Relaxed point defects in BaSe3 (P-421m)

Each is one defect in a periodic cell, named by the atoms that it adds and removes. Nearby atoms may have rearranged, and its site needn't be the most stable one. Unless it was free, the lattice is the bulk crystal's, which may come from another functional.

Ba in place of one Se atom (Ba13Se35, charge +2), relaxed in r2SCAN+rVV10:
48
Lattice="7.2965 7.2965 0 -7.2965 7.2965 0 0 0 12.6993" pbc="T T T"
Ba 0.058 3.6 0.57
Se 0.009 10.938 0.827
Se 5.194 5.774 2.044
Se 2.098 8.817 2.006
Se -2.227 5.843 2.133
Se -5.053 8.744 2.136
Se -1.394 9.538 2.144
Se 1.394 12.36 2.151
Se -1.8 1.886 2.322
Se 1.796 5.415 2.355
Se 3.634 7.294 2.947
Se -3.646 7.281 3.427
Ba -7.283 7.299 4.303
Ba -0.017 7.306 4.306
Ba -3.596 10.931 4.311
Ba 3.598 10.95 4.3
Se 0.006 3.655 4.999
Se 0.003 10.946 5.035
Se -1.399 2.275 6.33
Se 1.394 5.037 6.352
Se -2.28 5.914 6.378
Se 5.034 5.933 6.396
Se -5.027 8.694 6.371
Se 2.258 8.676 6.392
Se -1.385 9.543 6.361
Se 1.386 12.357 6.36
Se -3.66 7.299 7.723
Se 3.644 7.301 7.746
Ba -0.001 0.053 8.446
Ba -3.632 3.649 8.442
Ba 3.629 3.652 8.445
Ba -0.009 7.257 8.448
Se 0.008 10.951 9.08
Se -0.002 3.657 9.256
Se -1.384 9.56 10.43
Se 1.385 12.352 10.44
Se 5.043 5.916 10.528
Se 2.243 8.697 10.533
Se -1.407 2.272 10.639
Se 1.401 5.058 10.647
Se -2.266 5.904 10.794
Se -5.065 8.732 10.817
Se 3.624 7.281 11.852
Se -3.662 7.302 12.147
Ba -0.016 7.523 12.643
Ba 3.398 10.946 12.649
Ba -3.375 10.957 12.647
Ba -0.02 14.34 12.641

Ba in place of one Se atom (Ba13Se35, charge -2), loosely relaxed in r2SCAN+rVV10:
48
Lattice="7.2965 7.2965 0 -7.2965 7.2965 0 0 0 12.6993" pbc="T T T"
Ba 0.119 7.448 0.101
Ba 3.496 10.916 0.11
Ba -3.498 11.069 0.109
Ba -0.035 14.456 0.134
Se 0.012 10.95 0.807
Se 1.438 5.071 2.118
Se -1.401 9.539 2.12
Se -1.413 2.231 2.185
Se -2.191 5.857 2.188
Se -5.063 8.74 2.198
Se 1.399 12.347 2.175
Se 2.283 8.688 2.338
Se 5.038 5.935 2.356
Se -3.653 7.271 3.444
Se 3.652 7.307 3.711
Ba -3.55 3.605 4.249
Ba 3.542 3.718 4.238
Ba 0.076 7.17 4.234
Ba -0.044 0.109 4.263
Se -0.001 3.632 4.766
Se -0.004 10.925 4.935
Se -1.442 9.498 6.159
Se -1.357 2.303 6.314
Se 1.365 5.002 6.329
Se 1.376 12.335 6.285
Se -2.24 5.902 6.421
Se -5.041 8.699 6.433
Se 2.247 8.716 6.45
Se 5.064 5.9 6.468
Se -3.65 7.283 7.733
Se 3.646 7.304 7.764
Ba -3.691 3.779 8.499
Ba -7.187 7.269 8.515
Ba -0.102 7.378 8.492
Ba -3.578 10.845 8.497
Se -0.007 3.647 8.823
Se -0.078 10.847 9.347
Se -1.481 2.186 10.145
Se 1.452 5.121 10.18
Se 5.087 5.905 10.643
Se 2.233 8.755 10.624
Se -1.523 9.431 10.635
Se 1.634 12.602 10.687
Se -1.9 5.568 10.96
Se -5.405 9.08 10.996
Se -3.898 7.069 11.423
Se 3.648 7.314 11.949
Ba -0.039 3.644 12.6

Ba in place of one Se atom (Ba13Se35, charge -4), loosely relaxed in r2SCAN+rVV10:
48
Lattice="7.2965 7.2965 0 -7.2965 7.2965 0 0 0 12.6993" pbc="T T T"
Ba 0.049 7.4 0.041
Ba 3.549 10.906 0.043
Ba -3.518 10.991 0.053
Ba -0.041 14.454 0.054
Se 0.013 10.941 0.835
Se -2.033 5.692 1.982
Se -1.408 2.173 2.069
Se 1.456 5.066 2.086
Se -5.193 8.853 2.128
Se -1.424 9.51 2.132
Se 1.456 12.39 2.157
Se 5.037 5.898 2.313
Se 2.26 8.695 2.31
Se -3.685 7.285 3.226
Se 3.65 7.296 3.654
Ba -0.001 0.112 4.201
Ba -3.489 3.66 4.157
Ba 3.53 3.66 4.205
Ba -0.006 7.141 4.165
Se 0.006 3.642 4.75
Se 0.01 10.933 4.98
Se -1.394 2.254 6.197
Se 1.379 5.036 6.223
Se -1.42 9.534 6.281
Se 1.406 12.357 6.297
Se 5.059 5.878 6.41
Se -5.1 8.743 6.417
Se 2.23 8.719 6.352
Se -2.206 5.857 6.459
Se -3.67 7.298 7.704
Se 3.616 7.291 7.671
Ba -0.012 0.143 8.508
Ba -3.556 3.628 8.475
Ba 3.494 3.646 8.506
Ba 0.006 7.22 8.476
Se -0.001 10.947 9.205
Se -0.055 3.717 9.432
Se -1.749 1.933 10.383
Se 1.706 5.41 10.384
Se -1.448 9.514 10.507
Se 1.454 12.405 10.513
Se -1.999 5.645 10.743
Se 5.053 5.882 10.711
Se 2.219 8.741 10.703
Se -5.298 8.946 10.79
Se -3.597 7.217 11.917
Se 3.629 7.304 12.027
Ba 0.022 3.627 12.458

Ba in place of one Se atom (Ba13Se35, charge +1, atomic moments summing to 0.6 μB), loosely relaxed in r2SCAN+rVV10:
48
Lattice="7.2965 7.2965 0 -7.2965 7.2965 0 0 0 12.6993" pbc="T T T"
Ba 0.005 3.645 0.578
Se -0.002 10.93 0.974
Se 2.084 8.848 2.038
Se -1.975 5.606 2.081
Se 5.218 5.742 2.061
Se -5.313 8.987 2.079
Se -1.495 9.434 2.187
Se 1.512 12.478 2.201
Se -1.82 1.839 2.367
Se 1.818 5.451 2.374
Se -3.699 7.246 2.911
Se 3.651 7.3 2.965
Ba -3.645 3.71 4.302
Ba -7.212 7.345 4.307
Ba -0.073 7.252 4.302
Ba -3.655 10.873 4.302
Se 0.012 3.649 5.036
Se 0.009 10.943 5.013
Se -1.393 2.276 6.369
Se 1.393 5.038 6.386
Se 5.048 5.921 6.364
Se 2.244 8.691 6.371
Se -1.381 9.555 6.35
Se 1.38 12.347 6.359
Se -2.265 5.9 6.458
Se -5.039 8.71 6.467
Se 3.645 7.299 7.694
Se -3.654 7.295 7.781
Ba -0.012 0.027 8.462
Ba 3.658 3.673 8.458
Ba -0.002 7.278 8.462
Ba 3.645 10.937 8.458
Se 0.006 10.944 9.118
Se 0.004 3.652 9.258
Se -1.392 9.554 10.448
Se 1.385 12.355 10.461
Se -1.405 2.268 10.635
Se 1.404 5.053 10.647
Se 5.048 5.918 10.571
Se 2.248 8.696 10.557
Se -2.256 5.899 10.713
Se -5.05 8.719 10.707
Se 3.626 7.288 11.889
Se -3.663 7.299 12.037
Ba -0.022 7.528 12.669
Ba -3.397 10.932 12.674
Ba 3.395 10.965 12.67
Ba 0.011 14.364 12.676

Ba in place of one Se atom (Ba13Se35, charge -1, atomic moments summing to 0.6 μB), relaxed in r2SCAN+rVV10:
48
Lattice="7.2965 7.2965 0 -7.2965 7.2965 0 0 0 12.6993" pbc="T T T"
Ba 0.071 7.462 0.098
Ba 3.487 10.907 0.096
Ba -3.458 10.986 0.088
Ba -0.07 14.395 0.107
Se 0.015 10.944 0.868
Se -1.461 2.196 2.086
Se 1.424 5.1 2.095
Se -2.154 5.84 2.183
Se -5.122 8.767 2.169
Se -1.4 9.541 2.176
Se 1.416 12.369 2.204
Se 5.01 5.91 2.327
Se 2.271 8.69 2.319
Se -3.68 7.267 3.376
Se 3.639 7.303 3.681
Ba -0.085 0.121 4.235
Ba -3.537 3.597 4.23
Ba 3.524 3.7 4.227
Ba 0.072 7.193 4.237
Se -0.004 3.65 4.86
Se 0.003 10.944 4.949
Se -1.37 2.3 6.338
Se 1.365 5.017 6.345
Se -1.408 9.549 6.256
Se 1.392 12.36 6.264
Se -2.247 5.915 6.436
Se 5.041 5.895 6.44
Se -5.059 8.694 6.432
Se 2.247 8.721 6.437
Se -3.656 7.301 7.744
Se 3.637 7.299 7.75
Ba -3.681 3.748 8.46
Ba -7.242 7.275 8.472
Ba -0.063 7.334 8.466
Ba -3.632 10.871 8.46
Se 0.004 3.658 8.9
Se 0.004 10.951 9.226
Se -1.475 2.207 10.218
Se 1.457 5.118 10.24
Se 5.038 5.901 10.634
Se 2.255 8.713 10.628
Se -1.411 9.539 10.55
Se 1.417 12.377 10.567
Se -2.017 5.693 10.885
Se -5.251 8.894 10.851
Se -3.651 7.27 11.97
Se 3.629 7.29 11.967
Ba 0.05 3.59 12.604

Ba in place of one Se atom (Ba13Se35, charge -3, atomic moments summing to 0.6 μB), loosely relaxed in r2SCAN+rVV10:
48
Lattice="7.2965 7.2965 0 -7.2965 7.2965 0 0 0 12.6993" pbc="T T T"
Ba 0.076 7.413 0.04
Ba 3.54 10.877 0.04
Ba -3.506 11.008 0.041
Ba -0.079 14.446 0.044
Se 0.016 10.944 0.81
Se -1.414 2.22 2.058
Se 1.406 5.067 2.076
Se -2.109 5.788 2.103
Se -5.149 8.805 2.115
Se -1.404 9.537 2.122
Se 1.429 12.372 2.142
Se 5.024 5.903 2.299
Se 2.262 8.692 2.292
Se -3.676 7.266 3.284
Se 3.642 7.299 3.643
Ba -0.047 0.115 4.199
Ba -3.525 3.617 4.188
Ba 3.53 3.681 4.2
Ba 0.039 7.181 4.199
Se 0.002 3.646 4.753
Se 0.008 10.939 4.973
Se -1.39 2.259 6.203
Se 1.379 5.031 6.223
Se -1.416 9.545 6.277
Se 1.403 12.357 6.289
Se -2.235 5.89 6.448
Se 5.053 5.884 6.394
Se -5.064 8.702 6.429
Se 2.234 8.719 6.367
Se -3.659 7.291 7.74
Se 3.625 7.29 7.673
Ba -0.034 0.117 8.497
Ba -3.545 3.62 8.481
Ba 3.514 3.671 8.488
Ba 0.021 7.212 8.48
Se 0.006 10.947 9.176
Se -0.03 3.698 9.422
Se -1.739 1.922 10.396
Se 1.717 5.398 10.397
Se -1.424 9.534 10.493
Se 1.428 12.377 10.507
Se 5.049 5.879 10.693
Se 2.227 8.733 10.688
Se -5.229 8.879 10.749
Se -2.027 5.679 10.756
Se -3.621 7.243 11.974
Se 3.63 7.297 12.011
Ba 0.051 3.6 12.42

Se in place of one Ba atom (Ba11Se37, charge +2, atomic moments summing to 1.3 μB), loosely relaxed in r2SCAN+rVV10:
48
Lattice="7.2965 7.2965 0 -7.2965 7.2965 0 0 0 12.6993" pbc="T T T"
Ba -0.05 7.287 0.025
Ba -3.616 3.637 0.096
Ba 3.611 3.638 0.084
Se 0.036 3.651 0.78
Se -0.053 10.927 0.8
Se -1.342 2.256 2.043
Se 1.375 5.085 2.102
Se 4.993 5.939 2.109
Se -5.042 8.659 2.11
Se -1.433 9.534 2.105
Se 1.379 12.274 2.062
Se -2.276 5.893 2.203
Se 2.224 8.683 2.166
Se -3.677 7.317 3.497
Se 3.613 7.264 3.496
Ba -0.001 14.556 4.04
Ba 3.613 3.653 4.221
Ba 3.659 10.904 4.244
Ba -0.029 7.291 4.282
Se 0.008 3.652 4.925
Se -0.005 10.919 4.912
Se -1.38 2.243 6.244
Se 1.409 12.306 6.231
Se 1.36 5.039 6.319
Se -1.39 9.575 6.304
Se 5.014 5.894 6.354
Se -5.01 8.707 6.358
Se 2.233 8.684 6.44
Se -2.263 5.883 6.452
Se -3.671 7.298 7.731
Se 3.661 7.286 7.726
Ba 0.024 14.565 8.182
Ba 3.65 3.674 8.38
Ba 3.64 10.912 8.425
Ba -0.019 7.307 8.478
Se 0.086 3.605 9.245
Se -0.087 11 9.271
Se 1.474 5.054 10.526
Se -1.509 9.57 10.519
Se -1.284 2.274 10.632
Se -2.293 5.846 10.656
Se -5.056 8.574 10.716
Se 2.251 8.754 10.716
Se 1.253 12.313 10.704
Se 5.04 6.077 10.825
Se 7.254 7.289 11.34
Se -3.677 7.182 12.045
Se 3.603 7.422 12.172

Se in place of one Ba atom (Ba11Se37, charge +4), loosely relaxed in r2SCAN+rVV10:
48
Lattice="7.2965 7.2965 0 -7.2965 7.2965 0 0 0 12.6993" pbc="T T T"
Ba -3.545 3.609 0.051
Ba -3.701 10.853 0.068
Se -0.12 10.868 0.521
Se 0.055 3.636 0.804
Se 0.846 12.924 1.265
Se -1.237 2.146 2.053
Se 1.406 5.076 2.103
Se -5.146 8.463 2.057
Se -1.408 9.67 2.097
Se -2.235 5.866 2.171
Se 4.777 6.049 2.22
Se 2.128 8.879 2.192
Se -3.671 7.26 3.429
Se 3.473 7.447 3.544
Ba -0.061 14.513 4.237
Ba -3.505 3.67 4.322
Ba -0.019 7.351 4.271
Ba -3.71 10.88 4.28
Se 0.033 3.627 4.938
Se 0.019 10.977 4.978
Se -1.312 2.216 6.293
Se 1.384 5.055 6.265
Se -1.361 9.583 6.31
Se 1.467 12.318 6.282
Se -2.214 5.924 6.43
Se 5.011 5.872 6.437
Se -5.064 8.614 6.393
Se 2.275 8.733 6.475
Se -3.647 7.274 7.742
Se 3.647 7.284 7.755
Ba -3.483 3.598 8.432
Ba 3.553 3.579 8.371
Ba 0.041 7.261 8.449
Ba 0.039 14.552 8.434
Se -0.059 10.931 9.151
Se 0.167 3.662 9.285
Se -1.515 9.55 10.39
Se 1.392 12.128 10.516
Se 1.545 5.125 10.561
Se -2.243 5.826 10.636
Se -1.149 2.265 10.66
Se -4.988 8.578 10.685
Se 2.368 8.717 10.702
Se 5.337 6.122 11.215
Se -3.625 7.172 11.982
Se 0.027 14.429 12.052
Se 3.594 7.474 12.295
Ba -0.025 7.315 12.696

Se in place of one Ba atom (Ba11Se37, charge -2), loosely relaxed in r2SCAN+rVV10:
48
Lattice="7.2965 7.2965 0 -7.2965 7.2965 0 0 0 12.6993" pbc="T T T"
Se -5.704 8.403 0.409
Se -0.291 3.849 0.806
Se -0.057 10.982 0.754
Se -1.451 9.506 2.03
Se -1.494 2.3 2.098
Se 1.344 5.046 2.053
Se -2.331 5.929 2.132
Se 4.997 5.931 2.06
Se 2.182 8.681 2.148
Se 1.357 12.319 2.109
Se -5.099 8.829 2.643
Se 3.599 7.263 3.446
Se -3.648 7.15 3.744
Ba 7.153 7.218 4.135
Ba -0.063 7.247 4.201
Ba 3.602 10.929 4.208
Ba 3.767 3.805 4.266
Se -0.033 3.62 4.931
Se -0.013 10.918 4.935
Se -1.406 2.203 6.262
Se 1.388 5.017 6.263
Se -1.425 9.516 6.263
Se 1.337 12.345 6.284
Se -2.241 5.821 6.364
Se -5.064 8.642 6.394
Se 2.214 8.674 6.375
Se 5.043 5.928 6.469
Se -3.667 7.247 7.76
Se 3.583 7.3 7.771
Ba -0.029 7.235 8.429
Ba -3.653 10.929 8.446
Ba 3.663 10.908 8.462
Ba -0.034 14.541 8.601
Se -0.004 3.524 9.171
Se 0.024 10.903 9.15
Se -4.945 8.571 10.338
Se -1.392 2.193 10.545
Se 1.387 4.974 10.473
Se -2.139 5.794 10.472
Se -1.415 9.518 10.475
Se 1.372 12.303 10.511
Se 4.994 5.873 10.583
Se 2.189 8.657 10.592
Se -3.625 7.197 11.809
Se 3.643 7.287 11.908
Ba 3.605 3.628 12.642
Ba -0.064 7.293 12.628
Ba 3.566 10.975 12.645

Se in place of one Ba atom (Ba11Se37, charge -4), loosely relaxed in r2SCAN+rVV10:
48
Lattice="7.2965 7.2965 0 -7.2965 7.2965 0 0 0 12.6993" pbc="T T T"
Se -5.897 6.196 0.01
Ba -0.052 7.31 0.032
Ba -3.437 11.029 0.023
Ba 3.432 10.987 0.029
Se 0.023 3.645 0.685
Se 0.138 11.497 0.721
Se -1.456 2.336 1.992
Se 1.39 5.068 2.042
Se -1.34 9.469 2.105
Se -2.424 5.849 2.211
Se 5.095 5.987 2.165
Se 2.15 8.678 2.226
Se -5.031 8.794 2.197
Se 1.167 12.154 2.772
Se -3.731 7.34 3.543
Se 3.625 7.275 3.504
Ba -0.004 0.202 4.141
Ba -0.166 7.25 4.203
Ba -3.514 10.926 4.165
Ba 3.66 10.834 4.274
Se -0.138 10.729 4.675
Se -0.015 3.666 4.987
Se 1.23 12.27 6.145
Se -1.589 9.324 6.161
Se 1.438 5.059 6.274
Se -1.419 2.309 6.368
Se 5.167 5.98 6.397
Se 2.192 8.644 6.382
Se -2.388 5.813 6.473
Se -5.104 8.725 6.473
Se 3.644 7.28 7.704
Se -3.757 7.263 7.79
Ba -0.117 7.317 8.444
Ba -3.41 10.978 8.42
Ba 3.372 10.968 8.5
Ba 0.015 0.076 8.654
Se -0.038 10.706 8.736
Se -0.015 3.726 9.171
Se -1.491 2.407 10.498
Se 1.433 5.101 10.492
Se -4.922 8.935 10.507
Se -1.278 9.584 10.479
Se 1.176 12.356 10.533
Se 2.16 8.678 10.648
Se -2.307 5.937 10.655
Se 5.152 5.967 10.708
Se -3.444 7.666 11.822
Se 3.662 7.334 11.96

Se in place of one Ba atom (Ba11Se37, charge +3, atomic moments summing to 0.6 μB), loosely relaxed in r2SCAN+rVV10:
48
Lattice="7.2965 7.2965 0 -7.2965 7.2965 0 0 0 12.6993" pbc="T T T"
Ba -0.056 7.285 0.01
Ba -3.601 3.642 0.096
Ba 3.61 3.646 0.078
Se 0.031 3.644 0.775
Se -0.046 10.925 0.785
Se -1.335 2.239 2.039
Se 1.364 5.084 2.093
Se 4.99 5.948 2.12
Se -5.05 8.636 2.092
Se -1.435 9.546 2.092
Se 1.381 12.269 2.054
Se -2.264 5.915 2.205
Se 2.233 8.672 2.152
Se -3.689 7.316 3.485
Se 3.61 7.268 3.497
Ba -0.003 14.547 4.068
Ba 3.606 3.65 4.234
Ba -0.023 7.3 4.289
Ba 3.676 10.902 4.256
Se 0.003 3.643 4.922
Se 0.006 10.92 4.921
Se 1.416 12.305 6.239
Se -1.374 2.237 6.25
Se 1.342 5.032 6.322
Se -1.382 9.591 6.316
Se 5.01 5.899 6.352
Se -5.006 8.7 6.364
Se 2.229 8.68 6.448
Se -2.268 5.894 6.462
Se -3.667 7.308 7.738
Se 3.655 7.277 7.725
Ba 0.024 14.555 8.189
Ba 3.643 3.687 8.364
Ba 3.64 10.909 8.415
Ba -0.014 7.312 8.479
Se 0.087 3.581 9.245
Se -0.087 11.016 9.27
Se 1.459 5.036 10.523
Se -1.512 9.594 10.511
Se -1.283 2.247 10.613
Se -2.319 5.856 10.647
Se -5.079 8.571 10.708
Se 2.283 8.753 10.721
Se 1.26 12.329 10.687
Se 5.063 6.087 10.848
Se 7.26 7.296 11.387
Se -3.701 7.185 12.027
Se 3.611 7.422 12.181

Se in place of one Ba atom (Ba11Se37, charge +1, atomic moments summing to 0.6 μB), loosely relaxed in r2SCAN+rVV10:
48
Lattice="7.2965 7.2965 0 -7.2965 7.2965 0 0 0 12.6993" pbc="T T T"
Ba -3.612 3.646 0.13
Ba 3.62 3.635 0.109
Ba -0.046 7.279 0.058
Se 0.037 3.633 0.782
Se -0.047 10.924 0.773
Se -1.374 2.268 2.084
Se 1.37 5.089 2.11
Se 5.007 5.929 2.106
Se -5.047 8.657 2.095
Se -1.419 9.515 2.104
Se 1.383 12.279 2.072
Se -2.266 5.919 2.207
Se 2.228 8.671 2.17
Se -3.678 7.333 3.502
Se 3.624 7.254 3.494
Ba 0.008 14.561 3.997
Ba 3.626 3.643 4.19
Ba 3.657 10.925 4.21
Ba -0.029 7.292 4.266
Se 0.003 3.656 4.916
Se -0.001 10.914 4.919
Se -1.395 2.258 6.246
Se 1.408 12.304 6.25
Se 1.364 5.039 6.321
Se -1.386 9.564 6.32
Se 5.021 5.884 6.353
Se -5.011 8.715 6.351
Se 2.234 8.689 6.437
Se -2.265 5.888 6.461
Se -3.679 7.304 7.732
Se 3.663 7.282 7.717
Ba -7.271 7.283 8.157
Ba 3.648 3.664 8.386
Ba 3.631 10.918 8.438
Ba -0.015 7.306 8.49
Se 0.084 3.609 9.242
Se -0.089 10.996 9.275
Se 1.477 5.058 10.524
Se -1.514 9.561 10.517
Se -1.3 2.279 10.624
Se -2.289 5.848 10.662
Se -5.055 8.583 10.72
Se 2.249 8.757 10.723
Se 1.261 12.304 10.709
Se 5.024 6.062 10.819
Se 7.245 7.278 11.298
Se -3.674 7.19 12.05
Se 3.594 7.413 12.176

Se in place of one Ba atom (Ba11Se37, charge -1, atomic moments summing to 0.7 μB), relaxed in r2SCAN+rVV10:
48
Lattice="7.2965 7.2965 0 -7.2965 7.2965 0 0 0 12.6993" pbc="T T T"
Se -5.673 8.437 0.376
Se -0.06 10.986 0.746
Se -0.159 3.636 0.768
Se 1.334 4.993 2.018
Se -1.445 9.506 2.029
Se -1.509 2.262 2.078
Se 4.997 5.94 2.063
Se 1.345 12.331 2.097
Se -2.35 5.93 2.169
Se 2.172 8.671 2.151
Se -5.126 8.811 2.675
Se 3.588 7.251 3.448
Se -3.621 7.143 3.772
Ba 7.124 7.194 4.174
Ba -0.04 7.254 4.21
Ba 3.572 10.901 4.22
Ba 3.778 3.809 4.271
Se -0.037 3.61 4.947
Se -0.013 10.916 4.933
Se -1.422 2.209 6.275
Se 1.376 5.017 6.263
Se -2.265 5.829 6.335
Se -1.417 9.518 6.268
Se 1.34 12.339 6.28
Se -5.055 8.644 6.353
Se 2.204 8.659 6.386
Se 5.037 5.932 6.472
Se -3.673 7.251 7.732
Se 3.58 7.294 7.783
Ba 3.649 3.67 8.428
Ba -0.034 7.24 8.428
Ba 3.624 10.888 8.457
Ba -0.041 14.545 8.584
Se 0.029 10.922 9.143
Se -0.026 3.549 9.199
Se -4.948 8.617 10.318
Se 1.373 4.988 10.506
Se -2.187 5.78 10.529
Se -1.405 9.532 10.466
Se 1.368 12.316 10.512
Se -1.404 2.196 10.561
Se 5.001 5.902 10.571
Se 2.178 8.656 10.585
Se -3.567 7.307 11.796
Se 3.643 7.3 11.903
Ba 3.689 3.697 12.627
Ba -0.032 7.314 12.635
Ba 3.528 10.933 12.654

Se in place of one Ba atom (Ba11Se37, charge -3, atomic moments summing to 0.7 μB), loosely relaxed in r2SCAN+rVV10:
48
Lattice="7.2965 7.2965 0 -7.2965 7.2965 0 0 0 12.6993" pbc="T T T"
Ba -0.013 7.32 0.038
Ba -3.551 11.025 0.026
Ba 3.472 11.03 0.043
Se 0.017 3.653 0.706
Se 0.022 11.268 0.772
Se -1.455 2.327 1.996
Se 1.372 5.075 2.078
Se -1.381 9.467 2.104
Se -2.355 5.876 2.219
Se 5.056 5.955 2.165
Se -5.07 8.73 2.161
Se 2.193 8.701 2.211
Se 1.225 12.195 2.622
Se -3.742 7.318 3.519
Se 3.618 7.274 3.506
Ba -0.052 0.151 4.128
Ba -0.112 7.31 4.227
Ba -3.561 10.905 4.181
Ba 3.678 10.87 4.261
Se -0.052 10.872 4.782
Se -0.017 3.67 4.971
Se 1.315 12.334 6.191
Se -1.408 2.288 6.339
Se 1.411 5.071 6.272
Se -1.514 9.44 6.252
Se -2.329 5.867 6.441
Se 5.088 5.964 6.393
Se -5.094 8.718 6.432
Se 2.202 8.687 6.394
Se 3.627 7.296 7.72
Se -3.727 7.286 7.76
Ba -3.555 10.966 8.439
Ba -0.078 7.329 8.464
Ba 3.559 10.915 8.469
Ba -0.017 0.071 8.618
Se -0.104 10.824 8.843
Se -0.035 3.698 9.196
Se 1.368 12.365 10.409
Se 1.406 5.098 10.494
Se -1.334 9.594 10.515
Se -1.448 2.35 10.557
Se -2.262 5.944 10.643
Se 5.052 5.923 10.623
Se -4.956 8.848 10.567
Se 2.202 8.693 10.654
Se -3.407 7.632 11.857
Se 3.699 7.332 11.953
Se 1.175 13.396 12.586
